Relaxed structures: Cmce Ba5Sb4(100) on F-43m ScAuSn(100)

1 cell of Ba5Sb4(100) on 4 of ScAuSn(100), with [010] along [01-1]; the film is strained by +0.6% and +0.2% in the plane and −0.1% along its normal. The learned potential PET-MAD placed the film on the substrate, for up to three pairs of terminations. DFT then relaxed up to 6 Å on each side of the interface, with the rest of the substrate held and the rest of the film rigid, and the same atoms of each slab alone.

The interface (28 Au, 30 Ba, 24 Sb, 28 Sc and 28 Sn atoms), relaxed in r2SCAN+rVV10:
138
Lattice="0 9.1215 0 -9.1215 0 0 0 0 61.44" pbc="T T F"
Au -0.004 2.28 6.737
Au -4.565 6.841 6.737
Sn -6.661 2.279 7.763
Sn -2.461 2.28 7.767
Sn -7.022 6.841 7.767
Sn -2.1 6.84 7.763
Sc -4.558 0.159 7.992
Sc -4.559 4.4 7.987
Sc -9.119 4.72 7.992
Sc -9.12 8.961 7.987
Au -6.843 0 9.519
Au -6.84 4.559 9.52
Au -2.282 4.561 9.519
Au -2.279 9.12 9.52
Sn -4.56 0.004 11.136
Sc -6.84 2.28 11.104
Sc -2.28 2.28 11.104
Sn -4.559 4.556 11.135
Sn 0.001 4.565 11.136
Sc -6.841 6.841 11.104
Sc -2.279 6.841 11.104
Sn -9.12 9.117 11.135
Au -4.561 2.28 12.721
Au 0 2.28 12.721
Au -4.561 6.841 12.721
Au 0 6.841 12.721
Sc -4.561 0 14.333
Sc 0 0 14.333
Sn -6.841 2.28 14.333
Sn -2.28 2.28 14.333
Sc -4.561 4.561 14.333
Sc 0 4.561 14.333
Sn -6.841 6.841 14.333
Sn -2.28 6.841 14.333
Au -6.841 0 15.946
Au -2.28 0 15.946
Au -6.841 4.561 15.946
Au -2.28 4.561 15.946
Sn -4.561 0 17.558
Sn 0 0 17.558
Sc -6.841 2.28 17.558
Sc -2.28 2.28 17.558
Sn -4.561 4.561 17.558
Sn 0 4.561 17.558
Sc -6.841 6.841 17.558
Sc -2.28 6.841 17.558
Au -4.561 2.28 19.171
Au 0 2.28 19.171
Au -4.561 6.841 19.171
Au 0 6.841 19.171
Sc -4.561 0 20.783
Sc 0 0 20.783
Sn -6.841 2.28 20.783
Sn -2.28 2.28 20.783
Sc -4.561 4.561 20.783
Sc 0 4.561 20.783
Sn -6.841 6.841 20.783
Sn -2.28 6.841 20.783
Au -6.841 0 22.396
Au -2.28 0 22.396
Au -6.841 4.561 22.396
Au -2.28 4.561 22.396
Sn -4.561 0.011 23.996
Sn -0.002 0.005 23.992
Sc -6.836 2.275 24.031
Sc -2.275 2.287 24.031
Sn -4.562 4.559 23.992
Sn -0.001 4.553 23.997
Sc -6.843 6.847 24.004
Sc -2.282 6.836 24.003
Au -9.108 2.31 25.61
Au -4.546 2.256 25.61
Au -9.119 6.808 25.574
Au -4.559 6.879 25.573
Sc -0.115 0.008 27.118
Sc -4.677 4.559 27.118
Sn -6.844 6.694 27.212
Sn -2.285 6.997 27.211
Sc -4.347 0.021 27.33
Sn -2.263 2.209 27.334
Sn -6.823 2.357 27.331
Sc -8.901 4.546 27.33
Au -2.38 4.668 28.551
Au -6.945 9.023 28.557
Sb -4.637 0.015 30.214
Sb -0.077 4.572 30.214
Ba -6.147 6.12 30.68
Ba -1.58 7.595 30.672
Ba -7.556 1.715 31.089
Ba -2.996 2.874 31.092
Sb -1.114 1.014 33.501
Sb -5.677 3.578 33.503
Sb -3.609 5.603 33.482
Sb -8.168 8.109 33.481
Ba -0.08 4.647 33.589
Ba -4.638 9.064 33.59
Ba -7.692 1.569 36.119
Ba -3.131 3.026 36.119
Ba -6.153 6.129 36.119
Ba -1.593 7.587 36.118
Sb -4.642 0.017 37.052
Sb -0.081 4.578 37.052
Sb -0.081 0.017 38.883
Sb -4.642 4.578 38.883
Ba -6.153 1.569 39.816
Ba -1.593 3.026 39.816
Ba -7.692 6.129 39.816
Ba -3.131 7.587 39.816
Ba -0.081 0.017 42.414
Sb -3.614 1.045 42.414
Sb -8.174 3.55 42.414
Ba -4.642 4.578 42.414
Sb -1.11 5.606 42.414
Sb -5.671 8.111 42.414
Ba -6.153 1.568 45.013
Ba -1.593 3.026 45.012
Ba -7.692 6.129 45.013
Ba -3.131 7.587 45.013
Sb -0.081 0.017 45.946
Sb -4.642 4.578 45.946
Sb -4.642 0.017 47.776
Sb -0.081 4.578 47.776
Ba -7.692 1.569 48.709
Ba -3.131 3.026 48.709
Ba -6.153 6.129 48.709
Ba -1.593 7.587 48.709
Ba -4.641 0.018 51.251
Sb -1.105 1.033 51.346
Sb -5.663 3.555 51.345
Ba -0.082 4.577 51.25
Sb -3.623 5.595 51.341
Sb -8.18 8.115 51.347
Ba -7.51 1.709 53.836
Ba -2.948 2.888 53.836
Ba -6.335 6.27 53.843
Ba -1.779 7.444 53.841
Sb -4.642 0.019 54.729
Sb -0.081 4.578 54.726

The strained slab of Cmce Ba5Sb4(100) alone (30 Ba and 24 Sb atoms), relaxed in r2SCAN+rVV10:
54
Lattice="0 9.1215 0 -9.1215 0 0 0 0 38.4" pbc="T T F"
Sb -4.638 0.024 6.919
Sb -0.077 4.585 6.919
Ba -7.529 1.695 7.725
Ba -2.967 2.914 7.725
Ba -6.308 6.255 7.725
Ba -1.747 7.475 7.725
Ba -4.636 0.023 10.345
Sb -1.093 1.044 10.27
Sb -5.654 3.566 10.271
Ba -0.075 4.585 10.345
Sb -3.617 5.604 10.271
Sb -8.179 8.126 10.272
Ba -7.685 1.577 12.906
Ba -3.125 3.034 12.906
Ba -6.147 6.137 12.906
Ba -1.586 7.595 12.906
Sb -4.636 0.025 13.839
Sb -0.075 4.586 13.839
Sb -0.075 0.025 15.67
Sb -4.636 4.586 15.67
Ba -6.147 1.576 16.603
Ba -1.586 3.034 16.603
Ba -7.685 6.137 16.603
Ba -3.125 7.595 16.603
Ba -0.075 0.025 19.201
Sb -3.607 1.053 19.201
Sb -8.168 3.558 19.201
Ba -4.636 4.586 19.201
Sb -1.104 5.614 19.201
Sb -5.664 8.118 19.201
Ba -6.147 1.576 21.8
Ba -1.586 3.034 21.8
Ba -7.685 6.137 21.8
Ba -3.125 7.595 21.8
Sb -0.075 0.025 22.733
Sb -4.636 4.586 22.733
Sb -4.636 0.025 24.564
Sb -0.075 4.585 24.564
Ba -7.685 1.577 25.497
Ba -3.125 3.034 25.497
Ba -6.147 6.137 25.497
Ba -1.586 7.595 25.497
Ba -4.635 0.026 28.038
Ba -0.076 4.585 28.038
Sb -1.099 1.041 28.133
Sb -5.657 3.563 28.132
Sb -3.617 5.603 28.128
Sb -8.174 8.123 28.135
Ba -7.504 1.717 30.623
Ba -2.942 2.896 30.623
Ba -6.329 6.278 30.63
Ba -1.773 7.452 30.628
Sb -4.635 0.027 31.517
Sb -0.075 4.586 31.513
